Relaxed structures: P-6m2 InSe(0001) on R-3m CdCl2(0001)

7 cells of InSe(0001) on 7 of CdCl2(0001), with [14-50] along [41-50]; the film is strained by −4.6% and −4.6% in the plane and +3.1% along its normal. The learned potential PET-MAD placed the film on the substrate, for up to three pairs of terminations. DFT then relaxed up to 6 Å on each side of the interface, with the rest of the substrate held and the rest of the film rigid, and the same atoms of each slab alone.

The interface (28 Cd, 56 Cl, 56 In and 56 Se atoms), relaxed in r2SCAN+rVV10:
196
Lattice="-1.9201 9.977 0 -7.6803 -6.6513 0 0 0 69.12" pbc="T T F"
Cl -7.683 -2.219 6.906
Cl -3.843 -2.219 6.906
Cl -5.763 1.107 6.906
Cl -1.923 1.107 6.906
Cl -7.683 4.432 6.906
Cl -3.843 4.432 6.906
Cl -1.923 7.758 6.906
Cd -5.762 -3.326 8.349
Cd -7.682 -0.001 8.349
Cd -3.842 -0.001 8.349
Cd -0.002 -0.001 8.349
Cd -5.762 3.325 8.349
Cd -1.922 3.325 8.349
Cd -3.842 6.65 8.349
Cl -7.683 -4.435 9.785
Cl -5.763 -1.109 9.785
Cl -1.923 -1.109 9.785
Cl -7.683 2.217 9.785
Cl -3.843 2.217 9.785
Cl -5.763 5.542 9.785
Cl -1.923 5.542 9.785
Cl -5.76 -3.326 12.746
Cl -7.68 0 12.746
Cl -3.84 0 12.746
Cl 0 0 12.746
Cl -5.76 3.326 12.746
Cl -1.92 3.326 12.746
Cl -3.84 6.651 12.746
Cd -7.68 -4.434 14.186
Cd -5.76 -1.109 14.186
Cd -1.92 -1.109 14.186
Cd -7.68 2.217 14.186
Cd -3.84 2.217 14.186
Cd -5.76 5.543 14.186
Cd -1.92 5.543 14.186
Cl -7.68 -2.217 15.625
Cl -3.84 -2.217 15.625
Cl -5.76 1.109 15.625
Cl -1.92 1.109 15.625
Cl -7.68 4.434 15.625
Cl -3.84 4.434 15.625
Cl -1.92 7.76 15.625
Cl -7.68 -4.434 18.538
Cl -5.76 -1.109 18.538
Cl -1.92 -1.109 18.538
Cl -7.68 2.217 18.538
Cl -3.84 2.217 18.538
Cl -5.76 5.543 18.538
Cl -1.92 5.543 18.538
Cd -7.68 -2.217 19.978
Cd -3.84 -2.217 19.978
Cd -5.76 1.109 19.978
Cd -1.92 1.109 19.978
Cd -7.68 4.434 19.978
Cd -3.84 4.434 19.978
Cd -1.92 7.76 19.978
Cl -5.76 -3.326 21.417
Cl -7.68 0 21.417
Cl -3.84 0 21.417
Cl 0 0 21.417
Cl -5.76 3.326 21.417
Cl -1.92 3.326 21.417
Cl -3.84 6.651 21.417
Cl -7.658 -2.219 24.345
Cl -3.829 -2.219 24.368
Cl -5.75 1.108 24.37
Cl -1.925 1.086 24.354
Cl -7.672 4.423 24.368
Cl -3.852 4.446 24.356
Cl -1.916 7.762 24.365
Cd -1.919 3.324 25.74
Cd -5.752 -3.335 25.791
Cd -7.659 0 25.788
Cd -3.833 -0.002 25.811
Cd -5.763 3.33 25.812
Cd -3.836 6.654 25.807
Cd -1.917 9.958 25.802
Cl -7.7 -4.449 27.189
Cl -5.744 -1.13 27.232
Cl -7.672 2.206 27.25
Cl -3.836 2.24 27.215
Cl -5.755 5.547 27.247
Cl -1.89 5.539 27.191
Cl -1.921 -1.11 27.253
Se -7.197 -3.855 30.615
Se -3.641 -2.439 30.567
Se -6.668 -0.058 30.588
Se -3.081 1.348 30.596
Se -6.106 3.728 30.576
Se -2.554 5.151 30.614
Se -1.991 8.963 30.577
In -4.469 -0.391 31.949
In -4.991 -4.186 31.954
In -8.03 -1.797 31.969
In -0.888 1.038 31.961
In -7.484 2 31.955
In -3.924 3.401 31.963
In -3.372 7.23 31.951
In -5.009 -4.185 34.73
In -8.029 -1.808 34.737
In -4.464 -0.385 34.728
In -0.897 1.04 34.733
In -7.481 1.992 34.73
In -3.917 3.415 34.734
In -3.368 7.219 34.729
Se -7.207 -3.868 36.099
Se -3.641 -2.443 36.099
Se -6.658 -0.067 36.099
Se -3.092 1.358 36.099
Se -6.109 3.734 36.099
Se -2.543 5.159 36.099
Se -1.995 8.96 36.099
Se -5.009 -4.176 39.301
Se -8.027 -1.801 39.301
Se -4.461 -0.375 39.301
Se -0.895 1.05 39.301
Se -7.478 2 39.301
Se -3.912 3.425 39.301
Se -3.364 7.226 39.301
In -5.832 -2.118 40.667
In -2.266 -0.693 40.667
In -8.849 0.258 40.667
In -5.284 1.683 40.667
In -1.718 3.108 40.667
In -8.301 4.058 40.667
In -4.735 5.484 40.667
In -5.835 -2.125 43.442
In -2.27 -0.7 43.442
In -8.853 0.25 43.442
In -5.287 1.676 43.442
In -1.721 3.101 43.442
In -8.304 4.051 43.442
In -4.738 5.476 43.442
Se -5.012 -4.183 44.81
Se -8.03 -1.808 44.81
Se -4.464 -0.383 44.81
Se -0.898 1.043 44.81
Se -7.481 1.993 44.81
Se -3.915 3.418 44.81
Se -3.366 7.219 44.81
Se -7.206 -3.861 48.008
Se -3.64 -2.435 48.008
Se -6.657 -0.06 48.008
Se -3.091 1.365 48.008
Se -6.109 3.741 48.008
Se -2.543 5.166 48.008
Se -1.994 8.967 48.008
In -5.011 -4.178 49.375
In -8.028 -1.803 49.375
In -4.463 -0.377 49.375
In -0.897 1.048 49.375
In -7.48 1.998 49.375
In -3.914 3.423 49.375
In -3.365 7.224 49.375
In -5.013 -4.185 52.15
In -8.03 -1.81 52.15
In -4.464 -0.384 52.15
In -0.898 1.041 52.15
In -7.481 1.991 52.15
In -3.916 3.416 52.15
In -3.367 7.217 52.15
Se -7.207 -3.868 53.518
Se -3.641 -2.443 53.518
Se -6.658 -0.067 53.518
Se -3.092 1.358 53.518
Se -6.109 3.734 53.518
Se -2.543 5.159 53.518
Se -1.995 8.96 53.518
Se -5.009 -4.176 56.719
Se -8.027 -1.801 56.719
Se -4.461 -0.375 56.719
Se -0.895 1.05 56.719
Se -7.478 2 56.719
Se -3.912 3.425 56.719
Se -3.364 7.226 56.719
In -5.832 -2.118 58.085
In -2.266 -0.693 58.085
In -8.849 0.258 58.085
In -5.284 1.683 58.085
In -1.718 3.108 58.085
In -8.301 4.058 58.085
In -4.735 5.484 58.085
In -5.821 -2.119 60.857
In -2.255 -0.693 60.857
In -8.839 0.257 60.857
In -5.273 1.682 60.857
In -1.707 3.107 60.857
In -8.29 4.057 60.857
In -4.724 5.483 60.857
Se -4.997 -4.179 62.225
Se -8.014 -1.803 62.225
Se -4.449 -0.378 62.225
Se -0.883 1.047 62.225
Se -7.466 1.998 62.225
Se -3.9 3.423 62.225
Se -3.352 7.224 62.225

The strained slab of P-6m2 InSe(0001) alone (56 In and 56 Se atoms), relaxed in r2SCAN+rVV10:
112
Lattice="-1.9201 9.977 0 -7.6803 -6.6513 0 0 0 44.8" pbc="T T F"
Se -7.201 -3.871 6.585
Se -3.635 -2.444 6.585
Se -6.653 -0.07 6.585
Se -3.086 1.357 6.586
Se -6.104 3.731 6.585
Se -2.538 5.156 6.585
Se -1.989 8.956 6.584
In -5.008 -4.187 7.953
In -8.025 -1.812 7.954
In -4.459 -0.386 7.954
In -0.893 1.038 7.954
In -7.476 1.989 7.954
In -3.91 3.414 7.954
In -3.362 7.214 7.954
In -5.015 -4.187 10.727
In -8.032 -1.811 10.727
In -4.466 -0.386 10.727
In -0.901 1.039 10.727
In -7.484 1.99 10.727
In -3.917 3.415 10.727
In -3.369 7.215 10.727
Se -7.21 -3.869 12.09
Se -3.644 -2.444 12.09
Se -6.661 -0.069 12.09
Se -3.095 1.357 12.09
Se -6.113 3.732 12.09
Se -2.547 5.157 12.09
Se -1.998 8.958 12.09
Se -5.013 -4.177 15.292
Se -8.03 -1.802 15.292
Se -4.464 -0.377 15.292
Se -0.898 1.049 15.292
Se -7.481 1.999 15.292
Se -3.915 3.424 15.292
Se -3.367 7.225 15.292
In -5.835 -2.119 16.658
In -2.269 -0.694 16.658
In -8.852 0.256 16.658
In -5.287 1.681 16.658
In -1.721 3.107 16.658
In -8.304 4.057 16.658
In -4.738 5.482 16.658
In -5.839 -2.126 19.433
In -2.273 -0.701 19.433
In -8.856 0.249 19.433
In -5.29 1.674 19.433
In -1.724 3.1 19.433
In -8.307 4.05 19.433
In -4.742 5.475 19.433
Se -5.016 -4.185 20.801
Se -8.033 -1.809 20.801
Se -4.467 -0.384 20.801
Se -0.901 1.041 20.801
Se -7.484 1.991 20.801
Se -3.918 3.417 20.801
Se -3.37 7.218 20.801
Se -7.209 -3.862 24
Se -3.643 -2.437 24
Se -6.661 -0.061 24
Se -3.095 1.364 24
Se -6.112 3.739 24
Se -2.546 5.165 24
Se -1.998 8.966 24
In -5.014 -4.179 25.366
In -8.031 -1.804 25.366
In -4.466 -0.379 25.366
In -0.9 1.047 25.366
In -7.483 1.997 25.366
In -3.917 3.422 25.366
In -3.369 7.223 25.366
In -5.016 -4.186 28.141
In -8.033 -1.811 28.141
In -4.468 -0.386 28.141
In -0.902 1.04 28.141
In -7.485 1.99 28.141
In -3.919 3.415 28.141
In -3.37 7.216 28.141
Se -7.21 -3.869 29.509
Se -3.644 -2.444 29.509
Se -6.661 -0.069 29.509
Se -3.095 1.357 29.509
Se -6.113 3.732 29.509
Se -2.547 5.157 29.509
Se -1.998 8.958 29.509
Se -5.013 -4.177 32.711
Se -8.03 -1.802 32.711
Se -4.464 -0.377 32.711
Se -0.898 1.049 32.711
Se -7.481 1.999 32.711
Se -3.915 3.424 32.711
Se -3.367 7.225 32.711
In -5.835 -2.119 34.076
In -2.269 -0.694 34.076
In -8.852 0.256 34.076
In -5.287 1.681 34.076
In -1.721 3.107 34.076
In -8.304 4.057 34.076
In -4.738 5.482 34.076
In -5.824 -2.12 36.848
In -2.259 -0.695 36.848
In -8.842 0.255 36.848
In -5.276 1.681 36.848
In -1.71 3.106 36.848
In -8.293 4.056 36.848
In -4.727 5.481 36.848
Se -5 -4.18 38.216
Se -8.018 -1.804 38.216
Se -4.452 -0.379 38.216
Se -0.886 1.046 38.216
Se -7.469 1.996 38.216
Se -3.903 3.422 38.216
Se -3.355 7.222 38.216
